Relaxed structures: OsRe on amorphous HfSiO4

The learned potential PET-MAD made the oxide and the electrode by melting and quenching. DFT then relaxed the atoms toward forces of 0.1 eV/Å.

A periodic stack of oxide and electrode (Hf19O76Os42Re42Si19), relaxed in r2SCAN:
198
Lattice="10.5 0 0 0 10.5 0 0 0 27.4544" pbc="T T T"
O 0.612 1.475 0.161
O 6.45 3.077 0.241
Si 9.667 2.285 0.353
O 1.725 9.548 0.435
O 5.317 9.639 0.413
O 8.106 9.311 0.698
Si 6.617 8.723 0.908
Hf 5.486 1.416 0.953
Hf 9.966 8.787 0.953
O 0 6.897 1.123
O 3.489 7.094 1.055
O 3.45 1.376 1.54
O 5.441 5.501 1.635
O 9.193 2.442 1.861
O 8.498 5.266 1.926
Hf 1.689 0.34 2.028
O 6.879 0.777 2.081
Si 3.953 5.962 2.097
Hf 6.805 4.263 2.162
O 3.029 4.619 2.189
O 10.222 10.322 2.281
Si 9.649 6.284 2.37
O 5.349 2.775 2.536
O 6.403 8.319 2.464
O 8.939 7.75 2.768
Hf 3.456 2.893 2.985
Hf 8.557 0.852 3.113
O 2.294 9.49 3.284
O 1.644 1.776 3.503
O 0.03 5.871 3.642
O 3.918 6.612 3.562
Si 7.591 8.284 3.585
O 6.567 4.748 4.077
O 7.988 9.723 4.114
O 8.647 2.065 4.636
O 7.228 7.226 4.73
O 3.506 2.502 4.943
Si 2.166 9.164 4.882
Si 2.113 1.697 5.132
Si 3.687 6.737 5.15
Si 6.523 5.851 5.246
O 0.861 8.26 5.204
O 3.458 8.329 5.434
Hf 0.467 6.33 5.499
O 2.217 0.142 5.587
O 2.375 5.903 5.643
O 5.04 6.187 5.827
O 9.717 4.516 5.899
O 1.038 2.486 5.997
Hf 9.607 2.478 6.266
O 9.731 0.426 6.587
O 7.319 5.382 6.565
Si 8.802 5.109 7.175
O 9.685 6.557 7.176
Os 4.49 10.316 8.227
Os 10.004 0.247 8.356
Os 2.783 4.27 8.806
Os 6.262 8.071 8.808
Os 8.815 3.751 9.143
Os 2.104 10.339 9.104
Os 9.649 6.483 9.306
Re 0.846 2.065 9.419
Os 3.496 1.969 9.469
Os 2.02 7.041 9.464
Os 8.038 9.432 9.525
Re 7.108 5.7 9.572
Os 4.551 5.995 9.593
Re 0.091 8.724 9.633
Os 8.143 1.457 9.783
Os 5.946 3.313 9.762
Re 4.088 8.6 9.857
Re 5.781 0.723 10.013
Re 0.689 4.624 9.968
Re 3.344 4.242 11.161
Os 8.643 7.777 11.388
Os 1.916 9.035 11.405
Os 10.032 10.415 11.419
Os 9.998 2.511 11.511
Os 8.797 5.11 11.532
Re 6.021 7.655 11.454
Re 1.949 1.112 11.588
Os 0.586 6.755 11.626
Re 5.893 4.992 11.737
Os 3.333 6.836 11.73
Os 4.724 2.284 11.93
Re 7.357 2.673 12.014
Re 7.355 10.08 11.991
Os 4.629 10.065 12.11
Re 0.971 4.383 12.565
Re 7.435 6.427 13.501
Re 9.182 8.812 13.613
Re 8.802 1.012 13.717
Re 3.065 3.525 13.723
Os 9.03 3.664 13.748
Os 0.892 10.102 13.69
Os 6.085 1.22 13.847
Os 4.772 6.48 13.76
Os 3.359 0.97 13.94
Os 9.94 6.192 13.898
Re 6.106 8.722 13.927
Os 3.123 8.793 13.884
Re 0.795 2.184 13.981
Os 2.262 6.224 14.014
Os 6.167 3.988 14.213
Re 0.855 7.705 15.489
Re 0.84 4.803 15.643
Re 7.577 10.089 15.574
Re 4.685 10.138 15.694
Re 4.79 2.262 15.843
Re 7.499 2.292 15.777
Re 3.756 4.826 15.76
Re 8.397 4.855 15.822
Re 6.214 6.224 15.877
Re 8.62 7.625 15.941
Re 3.587 7.545 16.033
Re 2.201 2.494 16.136
Re 10.011 10.313 16.125
Os 10.021 2.457 16.246
Os 2.141 10.031 16.209
Os 6.049 8.48 17.112
Os 5.965 4.098 17.32
Re 6.488 0.875 17.609
Os 10.007 5.934 17.608
Re 2.149 6.099 17.635
Re 3.542 1.131 17.901
Re 0.343 8.422 17.887
Re 7.502 6.351 17.999
Os 0.86 3.716 18.083
Os 8.476 3.721 18.05
Os 3.903 9.175 18.117
Re 8.266 9.187 18.086
Re 1.029 1.125 18.229
Re 3.615 3.924 18.214
Re 4.697 6.363 18.156
Re 8.905 1.21 18.325
Os 2.32 7.84 19.315
O 6.319 6.556 19.7
Os 10.328 10.046 19.667
Os 2.473 2.493 19.799
O 7.096 9.172 19.965
Si 6.741 7.787 20.69
Hf 7.027 0.529 20.792
O 5.142 0.762 21.172
Hf 4.531 6.111 21.246
O 2.529 6.878 21.166
O 5.669 4.452 21.311
O 8.085 7.332 21.441
O 10.245 9.114 21.57
O 5.467 7.806 21.651
O 10.435 6.488 21.757
O 7.357 2.248 21.883
O 2.869 10.043 21.946
Si 9.494 7.743 22.013
O 2.89 2.088 22.056
O 1.662 4.554 22.115
Si 1.464 6.144 22.144
Si 3.905 0.767 22.185
Hf 1.021 0.018 22.302
Si 6.541 3.675 22.383
O 0.198 1.893 22.579
O 7.626 10.003 22.55
O 7.974 4.324 22.867
O 4.124 5.947 23.15
Hf 8.929 2.617 23.264
Hf 1.637 3.225 23.579
O 9.24 8.148 23.618
O 4.488 0.65 23.716
O 5.66 3.313 23.689
O 1.607 6.742 23.655
Si 7.778 9.044 23.84
O 1.04 9.618 24.14
O 6.83 7.816 24.208
O 10.114 3.859 24.396
O 2.315 1.637 24.829
O 7.704 2.076 24.833
Hf 3.318 6.068 24.892
O 9.998 1.091 24.983
O 2.392 4.338 24.955
Hf 0.418 7.733 25.042
Si 3.807 0.976 25.132
O 7.873 9.956 25.186
Si 8.525 0.867 25.593
Hf 6.114 3.382 25.646
O 7.72 4.819 25.644
Si 9.384 4.65 25.701
O 5.059 5.07 25.745
O 9.926 6.152 25.703
Hf 6.387 6.639 25.715
O 4.586 7.558 25.748
Hf 1.119 0.185 26.003
O 2.106 7.457 26.041
O 3.214 10.217 25.965
O 4.838 1.761 26.118
O 10.275 9.128 26.387
O 9.712 3.679 26.959
O 8.551 1.244 27.141
Hf 3.507 8.49 27.181
O 6.709 7.386 27.431

A periodic stack of oxide and electrode (Hf19O76Os42Re42Si19), relaxed in r2SCAN:
198
Lattice="10.5 0 0 0 10.5 0 0 0 27.3279" pbc="T T T"
Hf 9.811 4.392 0.038
O 8.684 0.746 0.333
O 2.749 10.056 0.28
O 1.266 4.075 0.43
O 5.216 0.713 0.523
O 1.891 7.257 0.499
O 3.772 4.944 0.585
Hf 5.844 9.305 0.904
O 7.604 8.617 1.133
Hf 1.308 9.111 1.122
O 3.316 2.355 1.189
Si 2.672 3.9 1.156
O 9.643 2.811 1.618
Hf 8.632 7.01 1.615
Si 9.485 1.213 1.655
O 0.382 0.42 1.917
O 6.039 3.456 1.887
O 9.515 5.165 2.078
O 6.933 6.037 2.086
O 4.483 8.354 2.112
Hf 5.067 1.858 2.305
O 6.324 0.186 2.705
O 2.527 4.278 2.717
O 10.032 8.064 2.73
Si 6.426 4.725 2.857
O 2.364 9.685 2.97
O 8.735 1.063 3.104
Si 3.596 8.654 3.394
Hf 9.487 3.808 3.534
O 5.103 5.074 3.749
Si 7.529 0.166 3.806
O 7.584 4.127 3.83
Hf 1.185 0.535 3.968
O 0.937 2.579 3.957
Si 1.792 4.006 4.098
O 8.029 9.143 4.057
O 2.785 7.482 4.185
Si 9.552 8.547 4.226
O 4.897 2.003 4.277
O 0.548 5.017 4.354
O 4.453 9.44 4.521
O 10.461 9.781 4.733
O 7.282 0.958 5.181
O 2.965 4.093 5.192
Si 4.417 4.848 5.181
O 9.496 7.325 5.292
O 2.481 0.491 5.419
O 9.438 3.788 5.754
Si 2.865 7.186 5.807
Si 3.664 10 5.826
O 4.207 6.281 5.91
Hf 5.86 1.95 6.077
O 5.412 3.97 6.124
Hf 10.277 5.612 6.408
O 1.567 6.517 6.402
O 4.795 0.304 6.639
O 3.095 8.651 6.582
Os 8.844 8.003 7.269
Os 7.673 5.686 7.483
Os 9.264 3.01 7.58
Os 5.347 4.558 8.145
Os 5.547 10.477 8.508
Os 2.784 8.736 8.915
Os 10.453 8.791 8.963
Re 10.392 0.975 9.071
Os 7.601 9.068 9.092
Os 7.93 1.368 9.228
Re 3.086 3.622 9.164
Re 0.412 3.785 9.157
Re 7.632 3.937 9.24
Os 3.728 6.225 9.265
Re 1.179 6.549 9.32
Re 5.387 2.332 9.449
Re 6.352 6.599 9.41
Re 9.003 6.63 9.45
Re 3.683 0.543 10.177
Re 4.924 8.587 10.187
Re 1.607 2.103 10.739
Os 1.429 9.982 10.841
Os 5.028 4.734 10.987
Re 2.225 4.972 11.004
Re 9.214 10.277 10.983
Os 9.455 2.509 11.084
Os 6.365 0.127 11.201
Re 10.164 5.092 11.376
Re 7.491 5.507 11.443
Os 2.72 7.62 11.384
Os 10.429 7.871 11.429
Re 6.79 2.771 11.549
Re 7.717 8.137 11.504
Re 3.9 2.65 11.886
Re 5.348 7.013 12.336
Re 4.185 9.66 12.511
Re 0.282 0.964 12.852
Os 8.122 1.106 13.043
Re 3.547 5.18 13.128
Os 1.318 3.33 13.177
Re 8.604 3.88 13.211
Os 1.118 6.271 13.211
Re 1.489 9.07 13.304
Os 5.438 1.379 13.441
Re 9.061 6.548 13.389
Re 5.996 4.433 13.526
Os 6.655 9.468 13.534
Os 9.291 9.186 13.573
Re 3.359 7.545 14.111
Os 2.888 0.597 14.51
Os 3.697 3.086 14.653
Re 6.029 7.021 14.776
Os 9.608 2.24 14.945
Re 7.034 2.708 15.208
Re 10.366 4.795 15.226
Re 4.873 9.57 15.229
Re 0.283 7.577 15.31
Os 7.744 5.267 15.39
Re 0.383 10.463 15.393
Os 8.025 0.282 15.588
Re 2.414 5.45 15.593
Re 8.18 8.111 15.667
Re 1.448 2.668 15.755
Os 5.204 4.696 16.131
Os 5.109 1.373 16.164
Os 2.429 9.047 16.212
Os 4.292 7.206 16.542
Os 8.801 3.694 17.206
Re 9.949 1.362 17.338
Re 9.283 6.438 17.328
Os 3.399 2.873 17.397
Os 1.952 0.731 17.504
Os 10.397 9.01 17.542
Re 0.814 4.342 17.594
Re 1.344 6.819 17.628
Os 7.261 1.572 17.714
Re 8.002 9.465 17.815
Os 6.862 5.125 17.913
Re 4.311 9.615 17.922
Os 3.488 5.264 18.036
Os 6.464 7.522 17.962
Os 4.969 1.319 18.649
Os 2.163 8.92 18.908
Os 4.252 7.364 19.122
O 0.126 1.063 20.624
O 1.092 9.026 20.733
O 10.28 3.764 20.835
O 4.83 2.869 21.139
O 7.818 4.805 21.245
O 10.017 6.406 21.251
Si 0.471 2.443 21.459
O 2.098 2.603 21.474
Si 0.344 10.25 21.522
Si 9.39 4.94 21.569
Hf 6.001 4.336 21.908
Si 3.6 2.282 22.027
O 9.553 9.359 22.089
O 3.786 0.689 22.269
O 4.77 5.777 22.349
Hf 0.649 7.633 22.271
O 2.664 8.13 22.689
O 10.296 2.076 22.894
O 1.222 10.459 22.905
O 9.675 4.756 23.186
O 1.526 5.938 23.176
O 3.79 3.042 23.47
Hf 3.266 9.88 23.611
O 7.015 10.4 23.637
O 6.61 3.885 23.689
Hf 3.575 6.598 23.665
Hf 8.6 9.209 23.885
Si 0.572 4.855 23.987
O 1.449 3.501 24.069
O 10.296 7.936 24.153
O 4.741 8.335 24.234
Hf 0.74 1.542 24.557
O 7.416 7.76 24.598
Si 3.209 3.492 24.941
Si 6.306 0.32 25.014
O 4.708 0.541 24.958
O 2.221 0.171 25.107
O 9.425 0.209 25.052
O 3.177 5.117 25.153
O 5.496 6.167 25.32
Si 5.935 7.887 25.337
O 2.44 7.461 25.36
Hf 6.294 4.248 25.549
O 0.229 5.316 25.507
O 7.201 1.565 25.659
O 2.306 2.459 25.88
O 4.643 3.144 25.856
O 9.905 2.43 26.011
Hf 0.491 7.37 26.008
O 6.471 9.527 26.03
Si 8.753 1.283 26.125
Hf 3.547 1.058 26.651
O 7.903 4.206 26.658
Hf 3.532 6.553 26.844
O 5.109 7.859 26.898
O 0.043 9.016 26.989
O 9.517 6.494 27.259

A periodic stack of oxide and electrode (Hf19O76Os42Re42Si19), relaxed in r2SCAN:
198
Lattice="10.5 0 0 0 10.5 0 0 0 27.0527" pbc="T T T"
O 5.066 9.651 0.068
Hf 0.657 2.342 0.287
O 2.848 5.476 0.472
O 9.238 2.099 0.618
Hf 9.62 6.376 0.564
Si 1.544 9.059 0.728
O 0.616 7.741 0.756
O 7.54 9.898 1.013
O 4.942 7.248 1.255
Si 4.547 8.816 1.37
O 0.71 10.338 1.413
O 8.22 7.244 1.498
O 2.942 8.894 1.582
O 1.629 2.585 2.036
O 7.042 2.937 2.036
O 10.085 5.009 1.951
Hf 3.867 5.832 2.024
O 4.143 3.625 2.328
O 5.426 9.326 2.638
Hf 7.635 8.735 2.678
Si 5.742 3.53 2.818
O 3.813 1.179 2.921
Si 2.947 2.518 2.886
O 5.856 5.168 3.008
Si 0.074 10.311 2.961
O 9.488 9.156 3.157
O 9.841 1.216 3.31
O 2.68 6.461 3.418
Si 9.864 5.128 3.525
Hf 8.097 1.934 3.745
O 7.163 0.236 3.839
O 8.292 4.989 3.909
O 1.352 10.086 3.922
Hf 5.089 0.264 4.093
O 0.075 6.468 4.096
O 6.984 7.351 4.08
O 5.852 2.664 4.174
Si 6.895 5.784 4.244
O 0.033 3.85 4.31
O 2.601 2.996 4.427
Si 1.606 6.598 4.629
O 3.813 9.432 4.783
Si 2.245 9.486 5.123
Si 1.377 3.781 5.203
O 1.741 7.968 5.467
O 6.292 5.074 5.561
O 1.857 5.284 5.57
O 7.976 2.421 5.659
O 4.798 1.204 5.968
O 2.057 0.05 6.345
Hf 6.048 3.266 6.352
O 1.212 2.904 6.548
Hf 2.959 1.849 7.03
O 4.202 3.456 7.109
Os 5.354 10.379 7.412
Os 8.508 2.233 7.581
Os 7.847 10.04 7.734
Os 1.298 7.473 8.429
Os 1.895 10.033 8.415
Re 0.263 3.111 8.487
Os 10.02 0.449 8.637
Os 9.294 8.177 8.637
Os 2.151 4.99 8.826
Os 3.883 8.347 8.805
Re 4.769 5.948 8.955
Re 6.623 1.34 9.08
Re 7.318 3.808 9.123
Os 9.989 5.576 9.058
Re 6.393 8.502 9.068
Re 4.009 0.637 9.311
Re 4.634 3.3 9.293
Re 7.469 6.35 9.363
Os 1.657 1.705 10.148
Re 0.422 9.108 10.351
Re 8.325 10.012 10.436
Os 9.158 2.155 10.498
Os 0.7 4.018 10.83
Os 1.46 6.553 10.768
Re 2.808 9.606 11.048
Os 3.272 4.669 11.116
Os 5.921 5.139 11.085
Os 4.133 7.134 11.052
Os 5.784 10.369 11.123
Re 9.344 7.165 11.171
Re 6.569 2.579 11.433
Os 8.549 4.616 11.373
Re 3.918 1.886 11.476
Re 6.653 7.874 11.578
Re 0.328 0.6 11.999
Os 8.206 1.168 12.941
Re 2.018 2.984 12.9
Os 0.108 5.62 12.875
Re 0.783 8.502 12.863
Re 8.747 9.174 12.862
Os 9.904 3.051 13.018
Os 4.422 8.874 13.015
Re 4.717 3.648 13.105
Re 2.646 6.682 13.156
Os 8.124 6.432 13.342
Re 2.498 0.337 13.358
Re 5.606 0.978 13.444
Re 5.403 6.204 13.395
Re 7.232 4.005 13.919
Re 6.631 8.479 14.249
Os 10.421 10.423 14.665
Re 2.683 4.748 14.894
Os 3.68 2.141 14.961
Re 2.302 8.843 14.965
Os 0.823 6.621 15.164
Re 8.818 2.353 15.254
Os 0.999 2.619 15.31
Re 9.279 5.091 15.302
Os 9.109 8.031 15.306
Re 4.574 10.132 15.384
Re 7.742 10.417 15.445
Re 4.275 7.234 15.452
Re 5.08 4.484 15.658
Os 6.941 6.302 15.715
Os 6.167 2.048 15.831
Re 1.926 0.554 16.504
Os 0.953 4.645 16.916
Re 0.688 8.748 16.89
Re 6.129 8.658 16.956
Os 9.854 0.534 17.06
Os 7.517 4.009 17.09
Re 2.432 6.691 17.149
Os 2.866 2.938 17.204
Os 9.884 6.636 17.447
Os 3.503 8.988 17.437
Re 4.538 0.918 17.501
Os 9.709 2.932 17.558
Re 4.929 6.212 17.723
Re 8.509 8.988 17.659
Re 7.158 0.852 17.785
Os 5.211 3.526 18.015
Os 7.37 6.545 18.195
Os 3.034 4.879 18.79
Os 9.077 4.885 19.003
O 1.748 5.449 20.196
O 0.171 8.088 20.329
Si 0.633 6.579 20.654
O 8.483 9.578 20.832
O 5.783 9.841 20.776
O 3.075 0.252 20.868
O 9.905 5.511 20.973
O 0.446 0.03 21.241
O 1.608 2.516 21.318
O 7.048 7.406 21.285
Si 10.003 9.217 21.346
O 5.986 4.631 21.436
Hf 7.683 5.501 21.434
Si 7.061 9.015 21.398
Si 4.281 9.81 21.461
Si 1.758 0.921 21.57
O 3.87 8.261 21.607
Hf 1.269 4.327 22.191
O 1.337 6.697 22.166
O 3.149 4.951 22.418
O 8.386 3.922 22.683
O 9.85 8.521 22.803
O 7.814 1.163 22.897
O 4.461 10.487 22.943
Hf 4.913 4.293 23.047
O 6.85 9.25 23.043
Hf 3.307 7.099 23.117
O 10.183 2.165 23.221
O 1.915 0.821 23.272
Si 8.589 2.461 23.343
O 5.77 2.613 23.527
O 0.008 5.248 23.611
O 5.08 6.176 23.694
O 7.694 6.204 23.679
O 1.962 8.651 23.674
Hf 6.107 0.761 23.879
O 1.765 3.357 24.017
Hf 0.415 7.311 23.998
Si 1.006 1.927 24.121
Hf 6.375 7.688 24.199
O 4.432 8.424 24.492
Hf 8.867 4.989 24.715
O 2.169 6.35 24.726
Hf 3.102 9.928 24.709
O 8.346 2.913 24.934
O 4.148 3.966 25.067
O 4.241 1.143 25.201
O 9.714 6.728 25.549
O 0.764 1.344 25.571
O 6.914 0.561 25.753
Hf 2.297 4.671 25.817
O 7.001 8.416 25.87
Si 4.255 2.579 25.992
O 2.048 9.487 26.31
O 0.458 4.129 26.44
O 2.805 2.74 26.719
O 8.191 4.802 26.689
Si 6.684 9.771 26.735
O 5.595 2.761 26.865
Hf 7.629 2.873 26.915

A periodic stack of oxide and electrode (Hf19O76Os42Re42Si19), relaxed in r2SCAN:
198
Lattice="10.5 0 0 0 10.5 0 0 0 26.8096" pbc="T T T"
O 9.199 2.165 0.052
Si 0.257 2.057 0.45
O 9.701 6.951 0.434
O 6.502 2.599 0.46
O 3.407 10.351 0.528
O 0.654 0.497 0.624
Hf 4.718 1.752 0.591
Si 8.007 2.869 0.908
O 8.341 4.44 0.91
O 1.754 4.977 0.923
O 6.907 7.591 1.157
Hf 0.959 6.782 1.264
O 9.385 9.327 1.465
O 1.52 8.904 1.813
O 0.528 2.747 1.932
O 4.011 5.25 1.915
Hf 8.352 6.111 1.919
Si 3.109 9.549 1.927
Si 0.231 10.057 1.883
O 3.448 2.323 2.015
O 4.214 8.4 2.032
O 5.845 0.568 2.054
O 8.187 2.062 2.386
Hf 2.357 3.788 2.488
O 10.216 6.041 2.736
Si 6.887 1.264 3.076
O 0.145 0.34 3.25
Hf 5.884 8.405 3.166
O 3.068 10.476 3.235
O 7.466 5.03 3.339
O 2.296 6.544 3.327
Si 3.862 5.846 3.437
O 7.873 7.669 3.496
Hf 10.271 2.243 3.925
O 5.09 6.749 3.9
O 7.533 10.486 3.902
O 6.315 2.317 4.141
O 0.99 4.001 4.134
O 3.503 4.446 4.199
Hf 0.714 6.125 4.568
O 5.061 9.447 4.576
O 10.365 7.961 4.74
Si 3.767 10.401 4.72
O 8.964 3.417 4.825
Si 7.957 4.666 4.808
Si 8.771 7.674 4.854
O 1.292 1.82 5.234
O 8.883 6.041 5.284
O 4.123 1.309 5.389
Si 7.98 10.416 5.488
O 9.423 0.664 5.609
O 2.568 9.63 5.587
O 8.096 8.813 5.792
O 6.765 4.423 5.899
Hf 5.744 2.417 6.029
Hf 2.244 3.514 6.066
O 1.758 5.572 6.14
Hf 0.843 0.134 6.284
O 6.848 0.65 6.392
O 4.16 3.548 6.668
Os 2.824 8.712 7.39
Os 7.135 5.301 7.765
Re 1.685 6.164 8.102
Os 1.908 0.986 8.529
Os 9.755 1.822 8.518
Os 9.575 7.135 8.479
Os 6.74 0.193 8.557
Re 4.164 3.384 8.641
Os 1.184 3.554 8.579
Os 9.133 4.288 8.728
Os 4.044 6.792 8.679
Re 6.687 7.628 8.681
Re 0.875 8.914 8.788
Os 6.828 2.875 8.947
Os 4.622 9.313 8.966
Re 8.444 9.254 9.57
Os 4.63 1.194 9.835
Re 5.668 5.235 9.793
Re 2.842 4.978 10.152
Os 0.341 5.611 10.239
Re 8.103 6.173 10.327
Os 0.129 0.156 10.421
Re 8.257 1.233 10.514
Re 2.458 7.691 10.467
Os 2.583 2.552 10.687
Re 10.221 3.015 10.732
Re 2.624 10.205 10.715
Os 6.327 9.971 11.013
Re 5.169 7.62 11.074
Re 10.087 7.981 11.114
Re 7.765 3.658 11.241
Re 5.025 3.341 11.54
Re 7.559 7.964 12.161
Os 6.417 5.569 12.344
Os 3.855 5.723 12.339
Re 4.138 0.834 12.412
Os 6.603 1.476 12.522
Os 1.224 4.226 12.458
Os 8.845 10.17 12.458
Os 1.318 1.458 12.63
Re 9.301 5.363 12.644
Re 1.3 6.766 12.62
Re 0.989 9.493 12.703
Os 3.521 8.773 12.879
Os 9.503 2.449 13.158
Re 3.276 3.124 13.406
Re 9.67 7.82 13.949
Os 7.07 3.626 13.962
Re 5.554 7.499 14.014
Os 5.336 10.226 14.481
Re 7.771 6.167 14.585
Os 3.007 6.598 14.558
Re 7.572 9.063 14.632
Re 10.304 0.225 14.655
Re 2.576 0.392 14.702
Os 7.818 1.201 14.737
Re 5.024 2.218 14.847
Re 5.142 5.028 14.781
Os 0.971 2.758 14.866
Re 0.564 5.576 14.879
Re 1.237 8.406 15.269
Re 9.075 3.86 15.492
Re 2.828 4.357 15.746
Re 3.85 8.646 15.768
Os 9.423 6.53 16.625
Re 6.677 7.599 16.611
Os 9.226 9.437 16.667
Os 4.26 0.608 16.803
Re 7.141 2.369 16.846
Os 7.015 5.122 16.813
Re 10.12 1.632 16.993
Os 4.924 3.506 17.039
Os 4.524 6.196 17.021
Re 6.814 10.245 16.969
Os 1.321 10.326 16.978
Os 1.951 6.591 17.093
Re 2.393 2.185 17.16
Re 0.565 4.463 17.292
Re 4.971 8.879 17.918
Os 0.547 8.251 18.001
Os 8.865 3.682 18.094
Os 2.87 4.426 18.289
Os 8.283 0.98 18.495
Os 0.887 2.802 19.106
O 10.454 8.127 19.949
O 6.737 1.121 20.368
O 4.705 2.944 20.421
O 8.18 9.494 20.37
Si 9.614 9.166 20.96
Si 6.06 2.438 21.123
O 1.553 3.048 21.07
O 0.432 5.664 21.181
O 5.674 9.252 21.201
Si 6.971 10.234 21.197
Si 0.552 7.221 21.256
O 7.256 3.476 21.422
O 0.014 10.327 21.546
O 1.784 8.051 21.794
O 2.949 0.519 21.923
Hf 3.363 2.442 21.86
O 9.673 7.893 22.076
O 3.197 4.826 22.263
O 4.495 7.168 22.441
O 5.42 1.954 22.587
Hf 1.134 4.44 22.617
Si 5.551 8.382 22.592
O 7.502 0.03 22.673
Hf 1.614 9.906 22.689
O 6.997 7.746 22.878
Si 4.244 5.711 23.111
Hf 7.311 4.008 23.319
O 5.594 4.952 23.478
O 0.029 3.111 23.643
O 8.73 5.325 23.568
O 2.472 2.917 23.696
O 5.11 9.459 23.749
Hf 8.636 7.237 23.792
O 1.029 6.183 23.883
O 1.216 0.638 24.235
Hf 6.589 0.752 24.324
O 2.42 8.616 24.326
Si 1.157 2.24 24.437
O 7.43 2.49 24.484
O 3.5 6.083 24.581
Si 2.1 7.035 24.711
O 9.778 8.488 24.883
Hf 3.919 9.592 25.445
O 4.849 0.855 25.482
O 7.47 7.343 25.542
O 7.529 10.2 25.705
O 1.143 2.607 26.029
O 5.002 8.213 26.182
O 2.102 7.058 26.339
O 3.933 3.379 26.42
O 5.603 5.711 26.546
Si 6.182 7.18 26.537
Hf 8.7 8.817 26.456
Hf 3.689 5.202 26.68
